Relaxed structures: I4/mmm SrO2(001) on Pm-3m BaSnO3(100)

5 cells of SrO2(001) on 4 of BaSnO3(100), with [2-10] along [010]; the film is strained by +4.4% and +4.4% in the plane and −2.1% along its normal. The learned potential PET-MAD placed the film on the substrate, for up to three pairs of terminations. DFT then relaxed up to 6 Å on each side of the interface, with the rest of the substrate held and the rest of the film rigid, and the same atoms of each slab alone.

The interface (20 Ba, 120 O, 20 Sn and 30 Sr atoms), relaxed in r2SCAN+rVV10:
190
Lattice="8.2465 0 0 0 8.2465 0 0 0 51.84" pbc="T T F"
O 2.059 2.06 6.688
O 6.182 2.06 6.688
O 2.059 6.183 6.688
O 6.182 6.183 6.688
Ba 0.001 4.122 6.812
Ba 4.125 4.122 6.812
Ba 0.001 8.245 6.812
Ba 4.125 8.245 6.812
O 0 2.06 8.748
Sn 2.061 2.059 8.727
O 4.123 2.06 8.748
Sn 6.184 2.059 8.727
O 2.062 4.122 8.748
O 6.185 4.122 8.748
O 0 6.183 8.748
Sn 2.061 6.183 8.727
O 4.123 6.183 8.748
Sn 6.184 6.183 8.727
O 2.062 8.245 8.748
O 6.185 8.245 8.748
O 2.061 2.062 10.797
O 6.184 2.062 10.797
Ba 4.121 4.12 10.826
Ba 8.244 4.12 10.826
O 2.061 6.185 10.797
O 6.184 6.185 10.797
Ba 4.121 8.244 10.826
Ba 8.244 8.244 10.826
O 2.062 0 12.861
O 6.185 0 12.861
O 0 2.062 12.861
Sn 2.062 2.062 12.861
O 4.123 2.062 12.861
Sn 6.185 2.062 12.861
O 2.062 4.123 12.861
O 6.185 4.123 12.861
O 0 6.185 12.861
Sn 2.062 6.185 12.861
O 4.123 6.185 12.861
Sn 6.185 6.185 12.861
Ba 0 0 14.922
Ba 4.123 0 14.922
O 2.062 2.062 14.922
O 6.185 2.062 14.922
Ba 0 4.123 14.922
Ba 4.123 4.123 14.922
O 2.062 6.185 14.922
O 6.185 6.185 14.922
O 2.062 0 16.984
O 6.185 0 16.984
O 0 2.062 16.984
Sn 2.062 2.062 16.984
O 4.123 2.062 16.984
Sn 6.185 2.062 16.984
O 2.062 4.123 16.984
O 6.185 4.123 16.984
O 0 6.185 16.984
Sn 2.062 6.185 16.984
O 4.123 6.185 16.984
Sn 6.185 6.185 16.984
Ba 0 0 19.046
Ba 4.123 0 19.046
O 2.062 2.062 19.046
O 6.185 2.062 19.046
Ba 0 4.123 19.046
Ba 4.123 4.123 19.046
O 2.062 6.185 19.046
O 6.185 6.185 19.046
O 6.184 0.01 21.087
Sn 2.064 2.043 21.1
O 0.01 2.064 21.076
O 4.136 2.057 21.137
Sn 6.203 2.064 21.104
O 2.057 4.112 21.125
O 6.189 4.135 21.128
Sn 2.048 6.183 21.094
O 4.116 6.189 21.112
Sn 6.18 6.202 21.104
O 8.232 6.182 21.103
O 2.064 8.234 21.062
Ba 4.132 4.129 23.136
O 1.973 6.23 23.145
Ba 4.127 0.004 23.197
O 2.028 1.902 23.153
O 6.33 2.03 23.168
Ba 8.242 4.115 23.191
O 6.168 6.321 23.18
Ba 8.242 8.245 23.231
O 4.202 2.18 25.048
O 2.127 4.035 24.985
O 6.096 4.201 25.059
Sn 2.17 1.964 25.182
Sn 6.277 2.162 25.203
O 4.021 6.042 25.215
Sn 1.968 6.078 25.159
Sn 6.087 6.276 25.217
O 2.119 8.137 25.349
O 6.079 0.106 25.38
O 0.111 2.108 25.384
O 8.154 6.121 25.361
Sr 4.13 4.234 27.194
O 3.167 1.846 27.312
O 6.43 3.134 27.297
O 1.73 4.997 27.259
O 5.753 6.259 27.366
O 0.028 0.258 27.614
Sr 5.859 0.508 28.044
Sr 0.694 2.548 28.03
Sr 2.279 7.615 28.049
O 4.555 6.618 28.125
Sr 7.756 5.469 28.159
O 2.796 1.643 28.737
O 6.603 2.792 28.731
O 1.895 5.168 28.723
O 8.067 7.783 28.901
O 5.503 0.595 30.513
O 0.566 2.495 30.512
O 4.031 4.065 30.468
O 7.24 5.522 30.503
O 2.441 7.426 30.485
Sr 3.296 1.622 31.202
Sr 6.489 3.188 31.225
Sr 1.694 4.862 31.24
Sr 4.901 6.468 31.215
Sr 0.028 8.198 31.292
O 5.865 0.751 31.951
O 0.917 2.4 31.951
O 4.215 4.05 31.951
O 7.514 5.699 31.951
O 2.566 7.348 31.951
O 3.39 1.575 33.71
O 6.689 3.225 33.71
O 1.741 4.874 33.71
O 5.04 6.523 33.71
O 0.092 8.173 33.71
Sr 5.865 0.751 34.456
Sr 0.917 2.401 34.456
Sr 4.216 4.05 34.456
Sr 7.514 5.699 34.456
Sr 2.567 7.348 34.456
O 3.391 1.575 35.203
O 6.689 3.225 35.203
O 1.742 4.874 35.203
O 5.04 6.523 35.203
O 0.092 8.173 35.203
O 5.864 0.751 36.962
O 0.917 2.4 36.962
O 4.215 4.049 36.962
O 7.514 5.699 36.962
O 2.566 7.348 36.962
Sr 3.391 1.576 37.708
Sr 6.69 3.225 37.708
Sr 1.742 4.875 37.708
Sr 5.04 6.524 37.708
Sr 0.092 8.173 37.708
O 5.865 0.751 38.455
O 0.917 2.4 38.455
O 4.215 4.05 38.455
O 7.514 5.699 38.455
O 2.566 7.348 38.455
O 3.39 1.575 40.214
O 6.689 3.225 40.214
O 1.741 4.874 40.214
O 5.04 6.523 40.214
O 0.092 8.173 40.214
Sr 5.72 0.766 40.94
Sr 0.772 2.415 40.94
Sr 4.07 4.064 40.94
Sr 7.369 5.714 40.94
Sr 2.421 7.363 40.94
O 3.078 1.615 41.669
O 6.377 3.265 41.669
O 1.429 4.914 41.669
O 4.728 6.563 41.669
O 8.026 8.213 41.669
O 5.702 0.799 43.444
O 0.754 2.449 43.444
O 4.053 4.098 43.444
O 7.351 5.747 43.444
O 2.403 7.397 43.444
Sr 3.217 1.577 44.154
Sr 6.515 3.226 44.154
Sr 1.567 4.875 44.154
Sr 4.866 6.525 44.154
Sr 8.165 8.174 44.154
O 5.659 0.702 44.946
O 0.711 2.351 44.946
O 4.009 4 44.946
O 7.308 5.65 44.946
O 2.36 7.299 44.946

The strained slab of I4/mmm SrO2(001) alone (60 O and 30 Sr atoms), relaxed in r2SCAN+rVV10:
90
Lattice="8.2465 0 0 0 8.2465 0 0 0 30.72" pbc="T T F"
O 0.012 0.078 6.53
O 3.32 1.734 6.527
O 6.61 3.384 6.526
O 1.658 5.019 6.53
O 4.95 6.669 6.53
Sr 5.795 0.982 7.318
Sr 0.842 2.626 7.318
Sr 4.14 4.273 7.316
Sr 7.44 5.925 7.317
Sr 2.497 7.578 7.318
O 8.239 0.265 8.016
O 3.284 1.908 8.014
O 6.589 3.555 8.013
O 1.643 5.22 8.014
O 4.949 6.869 8.014
O 5.689 1.15 9.786
O 0.744 2.8 9.786
O 4.038 4.445 9.786
O 7.334 6.091 9.786
O 2.39 7.745 9.786
Sr 0.023 0.147 10.503
Sr 3.322 1.799 10.502
Sr 6.622 3.449 10.503
Sr 1.674 5.097 10.502
Sr 4.97 6.746 10.502
O 5.887 0.846 11.225
O 0.939 2.495 11.225
O 4.237 4.144 11.225
O 7.536 5.794 11.225
O 2.588 7.443 11.225
O 0.114 0.021 12.984
O 3.412 1.67 12.984
O 6.711 3.32 12.984
O 1.763 4.969 12.984
O 5.061 6.618 12.984
Sr 5.887 0.846 13.73
Sr 0.939 2.496 13.73
Sr 4.237 4.145 13.73
Sr 7.536 5.794 13.73
Sr 2.588 7.444 13.73
O 0.114 0.021 14.477
O 3.413 1.671 14.477
O 6.711 3.32 14.477
O 1.763 4.969 14.477
O 5.062 6.618 14.477
O 5.886 0.846 16.236
O 0.938 2.495 16.236
O 4.237 4.144 16.236
O 7.535 5.794 16.236
O 2.588 7.443 16.236
Sr 0.114 0.022 16.982
Sr 3.413 1.671 16.982
Sr 6.712 3.32 16.982
Sr 1.764 4.97 16.982
Sr 5.062 6.619 16.982
O 5.887 0.846 17.729
O 0.939 2.495 17.729
O 4.237 4.144 17.729
O 7.536 5.794 17.729
O 2.588 7.443 17.729
O 0.114 0.021 19.488
O 3.412 1.67 19.488
O 6.711 3.32 19.488
O 1.763 4.969 19.488
O 5.061 6.618 19.488
Sr 5.741 0.861 20.214
Sr 0.793 2.51 20.214
Sr 4.092 4.159 20.214
Sr 7.391 5.809 20.214
Sr 2.443 7.458 20.214
O 8.048 0.061 20.942
O 3.1 1.71 20.942
O 6.399 3.36 20.942
O 1.451 5.009 20.942
O 4.749 6.658 20.942
O 5.723 0.894 22.718
O 0.776 2.544 22.718
O 4.074 4.193 22.718
O 7.373 5.842 22.718
O 2.425 7.492 22.718
Sr 8.186 0.023 23.428
Sr 3.238 1.672 23.428
Sr 6.537 3.321 23.428
Sr 1.589 4.971 23.428
Sr 4.888 6.62 23.428
O 5.68 0.797 24.22
O 0.732 2.446 24.22
O 4.031 4.095 24.22
O 7.33 5.745 24.22
O 2.382 7.394 24.22

The interface (20 Ba, 120 O, 20 Sn and 30 Sr atoms), relaxed in r2SCAN+rVV10:
190
Lattice="8.2465 0 0 0 8.2465 0 0 0 51.84" pbc="T T F"
O 4.122 2.059 6.635
O 8.245 2.059 6.635
O 2.064 4.122 6.635
O 6.187 4.122 6.635
O 4.122 6.182 6.635
O 8.245 6.182 6.635
O 2.064 8.245 6.635
O 6.187 8.245 6.635
Sn 2.06 2.06 6.653
Sn 6.183 2.06 6.653
Sn 2.06 6.184 6.653
Sn 6.183 6.184 6.653
Ba 4.122 4.12 8.626
Ba 8.245 4.12 8.626
Ba 4.122 8.243 8.626
Ba 8.245 8.243 8.626
O 2.062 2.061 8.68
O 6.185 2.061 8.68
O 2.062 6.184 8.68
O 6.185 6.184 8.68
O 0.001 2.061 10.736
Sn 2.062 2.06 10.741
O 4.124 2.061 10.736
Sn 6.186 2.06 10.741
O 2.064 4.122 10.736
O 6.187 4.122 10.736
O 0.001 6.184 10.736
Sn 2.062 6.183 10.741
O 4.124 6.184 10.736
Sn 6.186 6.183 10.741
O 2.064 8.245 10.736
O 6.187 8.245 10.736
Ba 0 0 12.796
Ba 4.123 0 12.796
O 2.062 2.062 12.796
O 6.185 2.062 12.796
Ba 0 4.123 12.796
Ba 4.123 4.123 12.796
O 2.062 6.185 12.796
O 6.185 6.185 12.796
O 2.062 0 14.858
O 6.185 0 14.858
O 0 2.062 14.858
Sn 2.062 2.062 14.858
O 4.123 2.062 14.858
Sn 6.185 2.062 14.858
O 2.062 4.123 14.858
O 6.185 4.123 14.858
O 0 6.185 14.858
Sn 2.062 6.185 14.858
O 4.123 6.185 14.858
Sn 6.185 6.185 14.858
Ba 0 0 16.919
Ba 4.123 0 16.919
O 2.062 2.062 16.919
O 6.185 2.062 16.919
Ba 0 4.123 16.919
Ba 4.123 4.123 16.919
O 2.062 6.185 16.919
O 6.185 6.185 16.919
O 2.062 0 18.981
O 6.185 0 18.981
O 0 2.062 18.981
Sn 2.062 2.062 18.981
O 4.123 2.062 18.981
Sn 6.185 2.062 18.981
O 2.062 4.123 18.981
O 6.185 4.123 18.981
O 0 6.185 18.981
Sn 2.062 6.185 18.981
O 4.123 6.185 18.981
Sn 6.185 6.185 18.981
O 2.062 2.06 21.042
O 6.184 2.061 21.032
Ba 0.003 4.128 21.016
Ba 4.118 4.125 21.016
O 6.185 6.184 21.042
Ba 0.005 8.242 21.016
Ba 4.12 8.241 21.016
O 2.06 6.184 21.052
O 0.01 2.066 23.058
Sn 2.061 2.059 23.121
O 4.113 2.052 23.06
Sn 6.185 2.06 23.085
O 2.064 4.129 23.11
O 6.178 4.132 23.06
O 0.007 6.18 23.112
Sn 2.061 6.182 23.145
O 4.114 6.186 23.109
Sn 6.183 6.184 23.121
O 2.057 8.235 23.111
O 6.191 8.235 23.058
Ba 4.064 0.061 25.006
Ba 0.056 4.057 25.005
Ba 4.186 4.176 25.006
Ba 8.181 8.184 25.005
O 6.187 2.06 25.09
O 2.061 2.056 25.179
O 2.062 6.18 25.239
O 6.179 6.187 25.179
O 3.348 0.187 27.61
O 6.178 2.039 27.614
O 0.764 3.899 27.596
O 4.328 4.87 27.602
O 8.038 7.456 27.602
Sr 2.06 6.162 27.927
Sr 0.389 1.513 28.335
Sr 3.735 2.566 28.348
Sr 6.71 4.48 28.347
Sr 5.658 7.828 28.336
O 2.616 0.4 28.894
O 1.485 3.688 28.885
O 4.535 5.599 28.888
O 7.827 6.728 28.888
O 6.173 2.055 29.121
O 0.366 1.299 30.745
O 3.608 2.976 30.748
O 2.007 6.266 30.734
O 5.284 7.891 30.742
O 6.963 4.659 30.753
Sr 2.879 0.325 31.446
Sr 1.24 3.716 31.438
Sr 4.501 5.322 31.439
Sr 7.896 6.951 31.448
Sr 6.202 1.976 31.543
O 0.486 1.061 32.196
O 3.785 2.71 32.196
O 7.083 4.359 32.196
O 2.135 6.009 32.196
O 5.434 7.658 32.196
O 2.96 0.236 33.955
O 6.258 1.885 33.955
O 1.31 3.535 33.955
O 4.609 5.184 33.955
O 7.908 6.833 33.955
Sr 0.486 1.061 34.701
Sr 3.785 2.711 34.701
Sr 7.084 4.36 34.701
Sr 2.136 6.009 34.701
Sr 5.434 7.659 34.701
O 2.96 0.236 35.448
O 6.259 1.886 35.448
O 1.311 3.535 35.448
O 4.609 5.184 35.448
O 7.908 6.833 35.448
O 0.486 1.061 37.207
O 3.784 2.71 37.207
O 7.083 4.359 37.207
O 2.135 6.009 37.207
O 5.434 7.658 37.207
Sr 2.96 0.237 37.953
Sr 6.259 1.886 37.953
Sr 1.311 3.535 37.953
Sr 4.61 5.185 37.953
Sr 7.908 6.834 37.953
O 0.486 1.061 38.701
O 3.785 2.71 38.701
O 7.083 4.359 38.701
O 2.135 6.009 38.701
O 5.434 7.658 38.701
O 2.96 0.236 40.46
O 6.258 1.885 40.46
O 1.31 3.535 40.46
O 4.609 5.184 40.46
O 7.908 6.833 40.46
Sr 0.341 1.076 41.185
Sr 3.64 2.725 41.185
Sr 6.938 4.374 41.185
Sr 1.99 6.024 41.185
Sr 5.289 7.673 41.185
O 2.648 0.276 41.914
O 5.946 1.925 41.914
O 0.998 3.575 41.914
O 4.297 5.224 41.914
O 7.596 6.873 41.914
O 0.323 1.109 43.69
O 3.622 2.759 43.69
O 6.92 4.408 43.69
O 1.972 6.057 43.69
O 5.271 7.707 43.69
Sr 2.786 0.238 44.4
Sr 6.084 1.887 44.4
Sr 1.137 3.536 44.4
Sr 4.435 5.186 44.4
Sr 7.734 6.835 44.4
O 0.28 1.012 45.191
O 3.579 2.661 45.191
O 6.877 4.311 45.191
O 1.929 5.96 45.191
O 5.228 7.609 45.191
